Relaxed surfaces of Ti8C4N3 (C2/m)

Miller indices refer to the conventional cell with roughly a = 8.6 Å, b = 8.6 Å, c = 6.1 Å, beta = 134.9°. A slab's termination, or an adsorbate's site, needn't be the most stable one. Unless it was free, the lattice is the bulk crystal's, which may come from another functional.

A (001) slab (8 C, 6 N and 16 Ti atoms), relaxed in RPBE with the first 15 atoms held:
30
Lattice="6.1054 0 0 -0.0103 6.1054 0 0 0 21.2342" pbc="T T F"
N 4.568 1.528 6.026
N 1.52 4.571 6.026
C 4.564 4.572 6.048
Ti 3.104 3.109 6.235
Ti 6.041 3.106 6.2
Ti 3.095 6.046 6.2
Ti 6.033 6.043 6.201
Ti 4.561 4.569 8.209
C 0 0 8.262
C 3.053 0 8.262
Ti 1.534 1.537 8.315
Ti 4.593 1.509 8.262
C -0.005 3.053 8.262
N 3.048 3.053 8.262
Ti 1.502 4.596 8.262
Ti 0.047 0.047 10.388
Ti 3.019 0.041 10.395
C 1.527 1.53 10.429
N 4.58 1.531 10.45
Ti 0.036 3.019 10.395
Ti 3.009 3.014 10.392
N 1.523 4.582 10.45
Ti 1.524 1.527 12.522
Ti 4.581 1.536 12.452
Ti 1.528 4.583 12.452
C 3.068 3.073 12.597
C 6.099 3.068 12.639
Ti 4.585 4.593 12.611
C 3.057 6.104 12.639
N 6.087 6.097 12.569

A (001) slab (8 C, 6 N and 16 Ti atoms), relaxed in RPBE with the first 15 atoms held:
30
Lattice="6.1054 0 0 -0.0103 6.1054 0 0 0 21.2342" pbc="T T F"
C 3.065 3.071 6.128
C 6.097 3.067 6.092
Ti 4.584 4.592 6.121
C 3.057 6.103 6.092
Ti 1.524 1.526 6.206
N 6.086 6.097 6.159
Ti 4.58 1.534 6.286
Ti 1.527 4.582 6.286
Ti 3.012 0.047 8.313
Ti 0.052 0.052 8.315
C 1.527 1.529 8.313
N 4.579 1.529 8.313
Ti 0.042 3.012 8.313
Ti 3.001 3.007 8.31
N 1.522 4.582 8.313
Ti 1.525 1.528 10.421
Ti 4.593 1.508 10.431
Ti 1.5 4.595 10.431
C 0 0 10.47
C 3.053 0 10.479
C -0.005 3.053 10.479
N 3.048 3.053 10.481
Ti 4.57 4.578 10.462
Ti 3.108 3.113 12.481
Ti 6.039 3.109 12.521
Ti 3.099 6.045 12.521
Ti 6.032 6.042 12.52
N 4.568 1.529 12.698
N 1.521 4.571 12.698
C 4.566 4.574 12.656

A (001) slab with O added as an adsorbate (8 C, 6 N, 1 O and 16 Ti atoms), relaxed in RPBE with the first 15 atoms held:
31
Lattice="6.1054 0 0 -0.0103 6.1054 0 0 0 21.2342" pbc="T T F"
C 3.065 3.071 6.128
C 6.097 3.067 6.092
Ti 4.584 4.592 6.121
C 3.057 6.103 6.092
Ti 1.524 1.526 6.206
N 6.086 6.097 6.159
Ti 4.58 1.534 6.286
Ti 1.527 4.582 6.286
Ti 3.012 0.047 8.313
Ti 0.052 0.052 8.315
C 1.527 1.529 8.313
N 4.579 1.529 8.313
Ti 0.042 3.012 8.313
Ti 3.001 3.007 8.31
N 1.522 4.582 8.313
Ti 1.52 1.522 10.445
Ti 4.589 1.513 10.416
Ti 1.505 4.592 10.416
C 3.054 0 10.487
C -0.006 3.054 10.487
N 3.048 3.054 10.491
Ti 4.571 4.579 10.468
C 6.093 6.104 10.475
Ti 3.097 3.102 12.474
Ti 6.065 3.086 12.505
Ti 3.076 6.07 12.505
Ti 6.055 6.065 12.502
O 1.526 1.529 12.687
N 4.572 1.533 12.665
N 1.525 4.574 12.665
C 4.568 4.576 12.672
